Relaxed structures from a DFT study of these cases:
- tricarbonyl(cycloheptatriene)molybdenum adsorbed on AlN(0001), with NH2 on three in four of the top Al atoms and NH3 on the rest
- the reaction Mo(cht)(CO)3 → Mo(cht)(CO)2* + CO (Mo(cht)(CO)3 = tricarbonyl(cycloheptatriene)molybdenum) on AlN(0001), with NH2 on three in four of the top Al atoms and NH3 on the rest
- the reaction N-H* + Mo(cht)(CO)3 → N-Mo(CO)3(cht·H)* (Mo(cht)(CO)3 = tricarbonyl(cycloheptatriene)molybdenum) on AlN(0001), with NH2 on three in four of the top Al atoms and NH3 on the rest

They can include metastable forms and reference structures, such as a clean host or a free molecule. Learned potentials proposed many of the starting structures, and made any amorphous part.

A slab (Al48C10H44MoN60O3), relaxed in r2SCAN+rVV10 with the first 57 atoms held:
166
Lattice="10.7517 0 0 -5.3759 9.3113 0 0 0 32.5" pbc="T T F"
H 1.787 0.009 6
H -0.886 1.552 6
H 1.786 3.095 6
H 7.163 3.113 6
H 4.49 4.656 6
H 1.787 6.216 6
H 7.163 6.199 6
H -0.885 7.759 6
H 1.787 9.303 6
N 7.169 0.002 7.022
N 4.48 1.552 7.023
N 9.854 1.552 7.022
N 1.793 3.106 7.022
N 7.169 3.103 7.022
N -0.896 4.656 7.023
N 4.478 4.656 7.022
N -3.583 6.209 7.023
N 1.793 6.206 7.022
N -0.897 7.76 7.023
N 4.48 7.759 7.023
N -3.583 9.31 7.023
Al 3.621 0.063 7.587
Al 0.896 1.552 7.617
Al 6.199 1.552 7.587
Al 3.62 3.04 7.587
Al -1.755 3.167 7.587
Al 0.823 4.656 7.587
Al 6.272 4.656 7.617
Al -1.755 6.144 7.587
Al 3.62 6.271 7.587
Al 0.896 7.76 7.617
Al 6.199 7.759 7.587
Al 3.621 9.248 7.587
N 3.584 0 9.482
N 8.96 0 9.482
N 0.896 1.552 9.482
N 6.272 1.552 9.482
N -1.792 3.104 9.482
N 3.584 3.104 9.482
N 0.896 4.656 9.482
N 6.272 4.656 9.482
N -1.792 6.208 9.482
N 3.584 6.208 9.482
N -4.48 7.759 9.482
N 0.896 7.759 9.482
Al 1.792 0 10.07
Al 7.168 0 10.07
Al -0.896 1.552 10.07
Al 4.48 1.552 10.07
Al 1.792 3.104 10.07
Al 7.168 3.104 10.07
Al -0.896 4.656 10.07
Al 4.48 4.656 10.07
Al -3.584 6.208 10.07
Al 1.792 6.208 10.07
Al -0.896 7.759 10.07
Al 4.48 7.759 10.07
N 1.785 3.102 11.945
N 7.169 3.111 11.946
N -0.889 7.758 11.941
N 1.787 0.001 11.953
N 9.857 1.543 11.956
N 4.48 1.553 11.952
N -0.895 4.655 11.954
N 4.48 4.658 11.955
N 1.799 6.212 11.952
N 7.159 6.211 11.954
N 4.479 7.756 11.956
N 1.795 9.309 11.955
Al -1.796 6.214 12.546
Al -1.792 9.304 12.549
Al 0.897 1.554 12.578
Al 6.278 1.557 12.554
Al 3.574 3.107 12.558
Al 8.96 3.097 12.558
Al 0.904 4.661 12.562
Al 6.27 4.656 12.574
Al 3.589 6.211 12.588
Al 0.898 7.757 12.573
Al 6.261 7.765 12.582
Al 3.588 9.299 12.584
N 6.276 1.57 14.432
N -1.783 3.097 14.441
N 3.564 3.096 14.435
N 0.9 4.67 14.442
N -1.797 6.215 14.421
N 0.895 7.757 14.444
N -1.785 9.301 14.422
N 0.899 1.555 14.453
N 6.275 4.656 14.45
N 3.597 6.204 14.481
N 6.255 7.772 14.477
N 3.586 9.285 14.478
Al 7.153 0.008 15.047
Al 4.479 1.55 14.963
Al -0.896 4.663 14.96
Al -3.587 6.216 15.031
Al 1.808 0.014 15.059
Al 9.859 1.535 15.064
Al 1.774 3.11 15.085
Al 7.18 3.113 15.072
Al 4.483 4.627 15.067
Al 1.8 6.217 15.084
Al 4.465 7.741 15.141
Al -0.89 7.756 15.058
N 7.013 0.035 16.88
N 1.939 0.124 16.926
N -0.813 1.449 16.902
N 4.454 1.539 16.895
N 1.605 3.201 16.93
N 7.311 3.226 16.917
N 4.58 4.44 16.904
N -0.87 4.756 16.898
N 1.914 6.185 16.921
N 7.172 6.197 16.908
N -0.864 7.669 16.927
H 7.247 5.205 17.15
H 5.626 7.299 17.112
N 4.701 7.77 17.14
H 1.099 0.618 17.224
H 5.253 0.99 17.23
H 3.569 1.08 17.184
H 4.511 2.524 17.21
H -0.05 4.236 17.239
H -0.83 5.759 17.174
H -0.013 8.143 17.23
H 4.9 8.781 17.178
H -0.271 2.184 17.344
H 1.875 4.125 17.27
H -1.731 4.331 17.253
H 5.217 5.115 17.307
H 2.789 6.525 17.302
H -2.744 6.62 17.301
H 2.054 8.537 17.318
H 7.277 0.866 17.388
H 7.992 2.638 17.375
H 3.69 4.603 17.359
H -1.603 8.219 17.353
H -3.518 8.522 17.358
H 9.167 1.151 17.478
H 2.045 2.502 17.513
H 6.466 3.282 17.471
H 1.158 6.501 17.513
H 0.291 1.374 19.083
C 6.134 6.016 19.215
Mo 4.642 7.492 19.44
O 6.74 5.095 19.531
C 2.777 8.346 19.518
H -3.501 9.099 19.516
C 3.665 5.846 19.689
O 1.705 8.678 19.751
C 0.051 0.72 19.913
O 3.105 4.873 19.977
H 8.847 1.491 20.137
C -4.38 9.065 20.155
C 9.694 1.221 20.775
C -4.439 7.92 21.023
H -3.529 7.333 21.078
H -0.721 2.176 21.201
C 3.944 8.105 21.584
C 5.182 7.416 21.675
C 9.249 0.288 21.895
H 3.097 7.542 21.966
H 8.223 0.535 22.172
H 5.255 6.449 22.159
H 9.861 0.467 22.783

A slab (Al48C10H44MoN60O3), relaxed in r2SCAN+rVV10 with the first 57 atoms held:
166
Lattice="10.7517 0 0 -5.3759 9.3113 0 0 0 32.5" pbc="T T F"
H 1.787 0.009 6
H -0.886 1.552 6
H 1.786 3.095 6
H 7.163 3.113 6
H 4.49 4.656 6
H 1.787 6.216 6
H 7.163 6.199 6
H -0.885 7.759 6
H 1.787 9.303 6
N 7.169 0.002 7.022
N 4.48 1.552 7.023
N 9.854 1.552 7.022
N 1.793 3.106 7.022
N 7.169 3.103 7.022
N -0.896 4.656 7.023
N 4.478 4.656 7.022
N -3.583 6.209 7.023
N 1.793 6.206 7.022
N -0.897 7.76 7.023
N 4.48 7.759 7.023
N -3.583 9.31 7.023
Al 3.621 0.063 7.587
Al 0.896 1.552 7.617
Al 6.199 1.552 7.587
Al 3.62 3.041 7.587
Al -1.755 3.167 7.587
Al 0.823 4.656 7.587
Al 6.272 4.656 7.617
Al -1.755 6.144 7.587
Al 3.62 6.271 7.587
Al 0.896 7.76 7.617
Al 6.199 7.759 7.587
Al 3.621 9.248 7.587
N 3.584 0 9.482
N 8.96 0 9.482
N 0.896 1.552 9.482
N 6.272 1.552 9.482
N -1.792 3.104 9.482
N 3.584 3.104 9.482
N 0.896 4.656 9.482
N 6.272 4.656 9.482
N -1.792 6.207 9.482
N 3.584 6.207 9.482
N -4.48 7.759 9.482
N 0.896 7.759 9.482
Al 1.792 0 10.07
Al 7.168 0 10.07
Al -0.896 1.552 10.07
Al 4.48 1.552 10.07
Al 1.792 3.104 10.07
Al 7.168 3.104 10.07
Al -0.896 4.656 10.07
Al 4.48 4.656 10.07
Al -3.584 6.207 10.07
Al 1.792 6.207 10.07
Al -0.896 7.759 10.07
Al 4.48 7.759 10.07
N 1.789 0.006 11.947
N 1.788 3.1 11.949
N 4.485 4.653 11.948
N 1.79 6.212 11.948
N 7.166 6.201 11.947
N -0.89 7.759 11.948
N 7.164 -0.001 11.953
N -0.893 1.552 11.953
N 4.481 1.553 11.957
N 7.168 3.106 11.954
N -0.896 4.654 11.958
N 4.478 7.761 11.957
Al 8.954 0.006 12.566
Al 0.894 1.553 12.584
Al 6.276 1.555 12.572
Al 3.578 3.107 12.561
Al 8.959 3.098 12.572
Al 0.902 4.657 12.562
Al 6.273 4.653 12.583
Al -1.795 6.212 12.558
Al 3.582 6.2 12.556
Al -4.472 7.759 12.552
Al 0.897 7.76 12.582
Al -1.794 9.307 12.557
N 3.573 3.106 14.44
N 0.905 4.663 14.442
N -1.796 6.213 14.437
N 3.586 6.197 14.434
N -4.471 7.757 14.426
N -1.795 9.305 14.433
N 8.951 0.001 14.451
N 0.892 1.553 14.465
N 6.27 1.56 14.461
N -1.786 3.1 14.461
N 6.273 4.652 14.464
N 0.899 7.759 14.462
Al 4.468 1.549 14.983
Al -0.892 4.665 14.979
Al 4.487 7.756 14.952
Al 7.157 0.003 15.088
Al 9.858 1.541 15.096
Al 1.783 3.103 15.078
Al 7.176 3.111 15.097
Al 4.483 4.646 15.069
Al -3.586 6.21 15.07
Al 1.801 6.215 15.072
Al -0.897 7.758 15.073
Al -3.583 9.308 15.07
N 1.834 0.039 16.925
N 7.028 0.029 16.93
N 9.882 1.402 16.939
N 4.369 1.559 16.92
N 1.685 3.152 16.938
N 7.268 3.211 16.942
N 4.499 4.548 16.931
N -0.839 4.729 16.918
N 7.106 6.211 16.94
N 1.884 6.271 16.944
N -0.866 7.703 16.936
N 4.528 7.684 16.881
H 5.376 7.151 17.147
H 3.48 1.096 17.195
H 4.39 2.543 17.236
H 0.006 4.217 17.228
H 7.2 5.232 17.222
H -0.8 5.726 17.202
H 3.668 7.205 17.191
H -0.062 8.262 17.227
H 0.972 0.472 17.253
H 5.154 1.037 17.313
H -1.686 4.3 17.298
H 5.327 4.979 17.327
H 1.787 5.342 17.344
H 1.09 6.774 17.328
H 4.586 8.63 17.269
H 7.139 0.906 17.417
H 9.042 1.079 17.398
H 1.601 2.239 17.371
H 7.951 2.642 17.422
H 2.506 3.543 17.386
H 3.73 5.05 17.363
H -2.839 6.657 17.365
H -1.649 8.173 17.377
H -3.543 8.446 17.382
H -0.416 2.076 17.54
H 6.434 3.25 17.514
H 2.034 8.606 17.512
H 3.269 6.465 19.14
H 5.639 6.489 19.149
O 7.806 1.285 19.725
O 1.057 1.345 19.848
C 3.748 6.6 20.106
C 5.15 6.618 20.11
C 8.503 0.516 20.243
C 0.348 0.559 20.311
H 1.832 7.087 20.904
H -3.708 7.158 20.923
Mo 4.414 8.635 21.121
C 2.857 6.877 21.195
C 6.023 6.919 21.207
C 3.197 7.049 22.522
C 5.675 7.075 22.533
C 9.727 0.506 22.703
H 4.451 5.383 23.086
C 4.44 6.478 23.162
H 2.414 7.403 23.182
H 6.445 7.448 23.198
O 9.689 1.144 23.663
H 4.432 6.725 24.223
